Relaxed structures: Im-3m Ta(110) on C2/m TaAs2(10-1)

16 cells of Ta(110) on 4 of TaAs2(10-1), with [1-10] along [111]; the film is strained by +0.6% and −4.0% in the plane and +2.2% along its normal. The learned potential PET-MAD placed the film on the substrate, for up to three pairs of terminations. DFT then relaxed up to 6 Å on each side of the interface, with the rest of the substrate held and the rest of the film rigid, and the same atoms of each slab alone.

The interface (As64Ta112), relaxed in r2SCAN+rVV10:
176
Lattice="3.4061 8.6994 0 -10.2184 8.6994 0 0 0 38.4" pbc="T T F"
As -6.813 8.261 6.805
As -3.407 8.261 6.805
As -0.001 8.261 6.805
As -6.813 16.96 6.805
As -3.41 3.187 7.275
As -0.004 3.187 7.275
As -6.816 11.886 7.275
As -3.41 11.886 7.275
Ta -8.522 10.029 7.977
Ta -5.116 10.029 7.977
Ta -1.71 10.029 7.977
Ta 1.696 10.029 7.977
Ta -5.113 7.108 8.521
Ta -1.707 7.108 8.521
Ta 1.7 7.108 8.521
Ta -5.113 15.807 8.521
As -3.405 5.057 8.843
As 0.001 5.057 8.843
As -6.811 13.756 8.843
As -3.405 13.756 8.843
As -0.004 0.095 9.708
As -6.817 8.794 9.708
As -3.41 8.794 9.708
As -0.004 8.794 9.708
As -1.704 2.545 10.336
As -8.517 11.244 10.336
As -5.111 11.244 10.336
As -1.704 11.244 10.336
As -5.112 6.249 11.004
As -1.706 6.249 11.004
As 1.701 6.249 11.004
As -5.112 14.949 11.004
Ta -3.408 4.282 11.494
Ta -0.002 4.282 11.494
Ta -6.815 12.982 11.494
Ta -3.408 12.982 11.494
Ta 0 1.329 12.08
Ta -6.812 10.028 12.08
Ta -3.406 10.028 12.08
Ta 0 10.028 12.08
As -8.515 8.058 12.613
As -5.109 8.058 12.613
As -1.703 8.058 12.613
As 1.703 8.058 12.613
As -1.703 3.064 13.259
As -8.515 11.764 13.259
As -5.109 11.764 13.259
As -1.703 11.764 13.259
As -3.406 5.495 13.969
As 0 5.495 13.969
As -6.812 14.194 13.969
As -3.406 14.194 13.969
As 0 0.502 14.615
As -6.812 9.201 14.615
As -3.406 9.201 14.615
As 0 9.201 14.615
Ta -5.109 7.231 15.148
Ta -1.703 7.231 15.148
Ta 1.703 7.231 15.148
Ta -5.109 15.93 15.148
Ta -1.713 4.296 15.734
Ta -8.531 13 15.653
Ta -5.09 12.98 15.686
Ta -1.689 12.983 15.738
As -0.016 2.335 16.202
As -6.831 11.034 16.153
As -3.358 11.006 16.235
As 0.016 11.015 16.276
As -6.812 6.007 16.913
As -3.401 6.028 16.91
As -0.005 6.021 16.907
As -6.805 14.674 16.872
As -8.559 8.422 17.623
As -5.132 8.446 17.561
As 1.738 8.402 17.572
As -1.656 8.482 17.554
As -8.55 12.193 18.137
As -5.105 12.087 18.176
As -1.677 3.473 18.36
As -1.638 12.187 18.364
Ta -6.863 10.206 18.609
Ta 0.047 1.486 18.66
Ta -3.386 10.208 18.742
Ta 0.083 10.169 18.757
Ta -3.415 7.341 19.312
Ta -6.984 7.234 19.397
Ta 0.057 7.237 19.379
Ta -6.783 15.743 19.358
As -5.125 13.766 19.855
As 1.615 5.259 19.978
As -5.102 5.537 20.019
As -1.778 5.418 20.093
As 1.99 8.908 20.349
As -1.687 9.07 20.348
As -5.299 9.186 20.351
As -8.465 10.618 20.565
Ta -0.142 5.283 22.141
Ta -9.198 8.528 22.132
Ta -4.462 11.801 22.122
Ta -7.426 12.909 22.097
Ta -2.556 3.693 22.213
Ta -3.262 6.292 22.199
Ta 2.112 6.956 22.187
Ta -6.091 7.395 22.205
Ta -5.097 14.615 22.211
Ta -3.707 9.044 22.314
Ta -6.752 10.139 22.343
Ta -1.485 10.765 22.303
Ta -2.179 13.373 22.349
Ta 0.268 2.612 22.424
Ta -0.86 7.867 22.394
Ta 1.308 9.758 22.542
Ta 1.308 4.734 24.598
Ta -1.709 5.819 24.641
Ta -7.676 8.008 24.595
Ta -8.311 10.741 24.63
Ta -3.027 11.278 24.625
Ta -5.968 12.357 24.561
Ta -3.659 13.991 24.645
Ta -6.602 15.077 24.592
Ta -0.406 0.397 24.655
Ta -1.102 3.124 24.701
Ta -4.057 4.188 24.657
Ta -4.708 6.886 24.653
Ta 0.66 7.449 24.674
Ta -2.366 8.512 24.688
Ta -5.318 9.622 24.65
Ta -0.074 10.174 24.754
Ta 0.411 2.562 27.015
Ta -2.569 3.65 27.015
Ta -5.549 4.737 27.015
Ta -0.227 5.281 27.015
Ta -3.208 6.368 27.015
Ta 2.114 6.912 27.015
Ta -6.188 7.456 27.015
Ta -0.866 7.999 27.015
Ta -9.168 8.543 27.015
Ta -3.846 9.087 27.015
Ta 1.476 9.63 27.015
Ta -6.827 10.174 27.015
Ta -1.505 10.718 27.015
Ta -4.485 11.805 27.015
Ta -7.465 12.893 27.015
Ta -5.124 14.524 27.015
Ta -0.44 0.392 29.415
Ta -1.078 3.111 29.415
Ta -4.059 4.198 29.415
Ta 1.263 4.742 29.415
Ta -1.717 5.829 29.415
Ta -4.697 6.917 29.415
Ta 0.625 7.46 29.415
Ta -7.678 8.004 29.415
Ta -2.356 8.548 29.415
Ta -5.336 9.635 29.415
Ta -0.014 10.179 29.415
Ta -8.316 10.723 29.415
Ta -2.994 11.267 29.415
Ta -5.975 12.354 29.415
Ta -3.633 13.985 29.415
Ta -6.613 15.072 29.415
Ta 0.411 2.569 31.68
Ta -2.569 3.657 31.68
Ta -5.55 4.744 31.68
Ta -0.228 5.288 31.68
Ta -3.208 6.375 31.68
Ta 2.114 6.919 31.68
Ta -6.188 7.463 31.68
Ta -0.866 8.006 31.68
Ta -9.169 8.55 31.68
Ta -3.847 9.094 31.68
Ta 1.475 9.637 31.68
Ta -6.827 10.181 31.68
Ta -1.505 10.725 31.68
Ta -4.485 11.812 31.68
Ta -7.466 12.9 31.68
Ta -5.124 14.531 31.68

The strained slab of Im-3m Ta(110) alone (Ta80), relaxed in r2SCAN+rVV10:
80
Lattice="3.4061 8.6994 0 -10.2184 8.6994 0 0 0 22.4" pbc="T T F"
Ta 0.42 2.593 6.539
Ta -2.558 3.682 6.539
Ta -5.54 4.769 6.539
Ta -0.216 5.312 6.539
Ta -3.199 6.4 6.539
Ta 2.125 6.943 6.539
Ta -6.178 7.486 6.539
Ta -0.857 8.031 6.539
Ta -9.159 8.574 6.539
Ta -3.836 9.118 6.539
Ta 1.484 9.661 6.539
Ta -6.817 10.205 6.539
Ta -1.494 10.749 6.539
Ta -4.476 11.836 6.539
Ta -7.456 12.924 6.539
Ta -5.114 14.555 6.539
Ta -0.431 0.419 8.839
Ta -1.069 3.138 8.839
Ta -4.049 4.225 8.839
Ta 1.273 4.769 8.839
Ta -1.708 5.856 8.839
Ta -4.688 6.943 8.839
Ta 0.634 7.487 8.839
Ta -7.669 8.031 8.839
Ta -2.347 8.575 8.839
Ta -5.327 9.662 8.839
Ta -0.005 10.206 8.839
Ta -8.307 10.749 8.839
Ta -2.985 11.293 8.839
Ta -5.965 12.38 8.839
Ta -3.624 14.012 8.839
Ta -6.604 15.099 8.839
Ta 0.421 2.593 11.201
Ta -2.559 3.681 11.201
Ta -5.539 4.768 11.201
Ta -0.217 5.312 11.201
Ta -3.198 6.399 11.201
Ta 2.124 6.943 11.201
Ta -6.178 7.487 11.201
Ta -0.856 8.03 11.201
Ta -9.158 8.574 11.201
Ta -3.836 9.118 11.201
Ta 1.486 9.662 11.201
Ta -6.817 10.205 11.201
Ta -1.495 10.749 11.201
Ta -4.475 11.836 11.201
Ta -7.455 12.924 11.201
Ta -5.114 14.555 11.201
Ta -0.43 0.423 13.602
Ta -1.068 3.142 13.602
Ta -4.049 4.229 13.602
Ta 1.273 4.773 13.602
Ta -1.707 5.861 13.602
Ta -4.687 6.948 13.602
Ta 0.635 7.492 13.602
Ta -7.668 8.035 13.602
Ta -2.346 8.579 13.602
Ta -5.326 9.667 13.602
Ta -0.004 10.21 13.602
Ta -8.306 10.754 13.602
Ta -2.984 11.298 13.602
Ta -5.965 12.385 13.602
Ta -3.623 14.016 13.602
Ta -6.603 15.104 13.602
Ta 0.421 2.6 15.867
Ta -2.559 3.688 15.867
Ta -5.54 4.775 15.867
Ta -0.218 5.319 15.867
Ta -3.198 6.406 15.867
Ta 2.124 6.95 15.867
Ta -6.178 7.494 15.867
Ta -0.856 8.037 15.867
Ta -9.159 8.581 15.867
Ta -3.837 9.125 15.867
Ta 1.485 9.669 15.867
Ta -6.817 10.212 15.867
Ta -1.495 10.756 15.867
Ta -4.475 11.844 15.867
Ta -7.456 12.931 15.867
Ta -5.114 14.562 15.867
